Relaxed surfaces of Cu2ZnSiTeS3 (P1)

Miller indices refer to the conventional cell with roughly a = 5.4 Å, b = 5.4 Å, c = 6.6 Å, alpha = 65.5°, beta = 65.5°, gamma = 90.0°. A slab's termination, or an adsorbate's site, needn't be the most stable one. Unless it was free, the lattice is the bulk crystal's, which may come from another functional.

A (100) slab (6 Cu, 9 S, 3 Si, 3 Te and 3 Zn atoms), relaxed in r2SCAN+rVV10 with the first 10 atoms held:
24
Lattice="5.4269 0 0 2.6735 5.9541 0 0 0 28.2134" pbc="T T F"
Cu 5.376 2.241 11.367
Te 6.908 4.182 11.988
Zn 2.686 0.155 12.685
S 4.114 1.897 13.303
Si 2.896 3.585 13.938
S 4.109 5.278 14.479
Cu 5.706 1.273 14.829
S 1.568 3.008 15.557
Cu 5.443 4.639 16.225
Te 4.3 0.626 16.846
Te 1.577 1.695 6.965
Zn 5.732 3.427 8.291
S 6.753 5.46 8.449
Si 2.811 1.131 9.009
S 4.002 2.855 9.673
Cu 2.896 4.844 9.955
S 1.501 0.62 10.716
Zn 2.709 2.536 17.525
S 4.167 4.281 18.147
Si 0.256 0 18.814
S 1.386 1.793 19.39
Cu 5.927 3.941 19.437
Cu 3.06 0.65 20.107
S 7.347 5.275 20.572

A (100) slab (12 Cu, 18 S, 6 Si, 6 Te and 6 Zn atoms), relaxed in r2SCAN+rVV10 with the first 20 atoms held:
48
Lattice="6.5268 0 0 2.0809 9.9014 0 0 0 28.8338" pbc="T T F"
Cu 4.238 1.886 11.988
Cu 2.015 6.837 11.988
Te 6.636 1.284 12.608
Te 4.413 6.235 12.608
Zn 1.233 3.486 13.305
Zn 5.537 8.437 13.305
S 3.407 2.896 13.924
S 7.711 7.847 13.924
Si 4.448 4.699 14.558
Si 2.225 9.65 14.558
S 6.49 4.286 15.099
S 4.267 9.236 15.099
Cu 3.49 1.189 15.45
Cu 7.794 6.139 15.45
S 5.601 0.724 16.177
S 3.378 5.674 16.177
Cu 6.453 2.808 16.846
Cu 4.23 7.758 16.846
Te 2.324 2.206 17.466
Te 6.628 7.156 17.466
Te 2.336 4.975 7.434
Te 4.447 0.173 7.509
Cu 6.735 5.806 8.216
Zn 2.97 7.015 8.828
Zn 5.513 1.988 8.924
S 1.257 1.885 8.954
S 5.268 7.03 9.141
Si 2.211 3.657 9.644
Si 6.413 8.841 9.631
S 4.274 3.365 10.242
S 1.917 8.34 10.278
Cu 1.208 0.274 10.569
Cu 5.601 5.225 10.579
S 1.192 4.736 11.218
S 5.415 9.755 11.295
Zn 3.389 4.419 18.251
Zn 7.674 9.361 18.293
S 5.584 3.824 18.711
S 3.373 8.766 18.728
Si 2.369 0.643 19.445
Si 6.532 5.661 19.488
Cu 5.881 2.018 19.967
S 2.128 5.358 19.999
Cu 3.744 6.979 19.985
S 4.389 0.314 20.063
Cu 1.784 3.363 20.713
S 1.22 1.34 21.093
S 5.543 6.378 21.119

A (011) slab (6 Cu, 9 S, 3 Si, 3 Te and 3 Zn atoms), relaxed in r2SCAN+rVV10 with the first 8 atoms held:
24
Lattice="5.4178 0 0 -2.6014 6.0221 0 0 0 27.8424" pbc="T T F"
S 1.338 0.818 11.941
Zn 2.932 2.498 12.378
Te 1.473 4.481 13.11
Si 0.158 0.346 13.702
S 4.275 2.009 14.226
Cu -0.031 3.834 15.054
S -1.194 5.787 15.356
Cu 2.707 1.569 15.901
S -1.387 4.398 7.249
Te 1.337 2.1 7.975
Zn -0.09 5.916 8.258
Si 2.867 3.838 8.869
S 1.662 5.527 9.615
Cu 0.069 1.391 10.072
S -1.293 3.198 10.552
Cu -0.037 5.027 11.091
S 1.397 3.322 16.75
Zn 2.958 5.018 17.113
Te 4.155 1.011 17.95
Si 0.271 2.907 18.554
S -1.035 4.61 18.995
Cu 2.254 0.69 19.504
Cu 2.831 3.437 19.893
S 1.098 2.335 20.451

A (010) slab (6 Cu, 9 S, 3 Si, 3 Te and 3 Zn atoms), relaxed in r2SCAN+rVV10 with the first 10 atoms held:
24
Lattice="5.4178 0 0 -2.6677 5.9567 0 0 0 28.2198" pbc="T T F"
S -1.061 2.925 11.362
Cu 2.789 1.312 11.994
Te 1.556 5.283 12.701
Cu 0.051 3.332 13.324
S 1.487 1.662 13.917
Si -2.361 5.918 14.573
S -1.112 4.24 15.08
Zn 3.08 2.3 15.531
S 4.424 0.519 16.226
Cu 0.188 4.862 16.858
Te -0.715 1.682 7.411
Cu 2.783 2.969 8.073
Cu 3.109 0.336 8.806
S 1.355 4.18 9.116
Si 0.192 2.407 9.673
S 1.487 0.751 10.227
Zn 3.05 4.736 10.733
Te 1.616 2.865 17.541
Cu 0.037 1.002 18.302
S -1.159 5.24 18.693
Si 3.095 3.525 19.473
Zn 0.711 5.74 19.935
S 4.31 1.863 20.059
S 1.905 4.18 21.044

A (101) slab (12 Cu, 18 S, 6 Si, 6 Te and 6 Zn atoms), relaxed in r2SCAN+rVV10 with the first 20 atoms held:
48
Lattice="6.5609 0 0 2.2477 9.9599 0 0 0 28.6728" pbc="T T F"
S 5.15 3.825 11.418
S 2.993 8.805 11.418
Cu 4.04 1.892 11.934
Cu 1.883 6.872 11.934
S 1.918 2.348 12.8
S 6.323 7.328 12.8
Cu 1.082 0.252 13.198
Cu 5.487 5.232 13.198
Te 5.241 0.743 13.867
Te 3.085 5.723 13.867
Si 1.879 3.659 14.536
Si 6.283 8.639 14.536
S 6.401 4.223 15.028
S 4.245 9.203 15.028
Zn 5.154 2.393 15.833
Zn 2.998 7.373 15.833
S 2.879 2.77 16.223
S 7.283 7.75 16.223
Cu 1.769 0.836 16.739
Cu 6.173 5.816 16.739
S 3.771 3.627 7.937
S 8.424 8.349 8.012
Cu 5.709 2.801 8.065
Te 5.179 6.777 8.782
Te 1.018 1.58 8.915
Cu 3.567 1.71 9.013
Cu 7.635 6.619 9.133
Si 4.082 4.773 9.725
Si 8.492 9.534 9.663
S 4.276 0.203 10.397
S 2.059 5.179 10.42
Zn 0.799 3.283 10.88
Zn 5.204 8.272 10.86
S 6.211 1.263 17.62
S 4.036 6.267 17.63
Cu 3.196 4.192 18
Cu 7.652 9.124 18.013
Te 7.324 4.588 18.688
Te 5.213 9.587 18.664
Si 3.9 7.57 19.348
Si 6.129 2.477 19.4
S 4.045 2.994 19.793
S 1.968 8.227 19.933
Zn 6.97 6.602 20.145
Zn 2.372 1.441 20.272
Cu 4.346 4.915 20.638
S 6.951 1.789 21.195
S 4.918 6.902 21.151
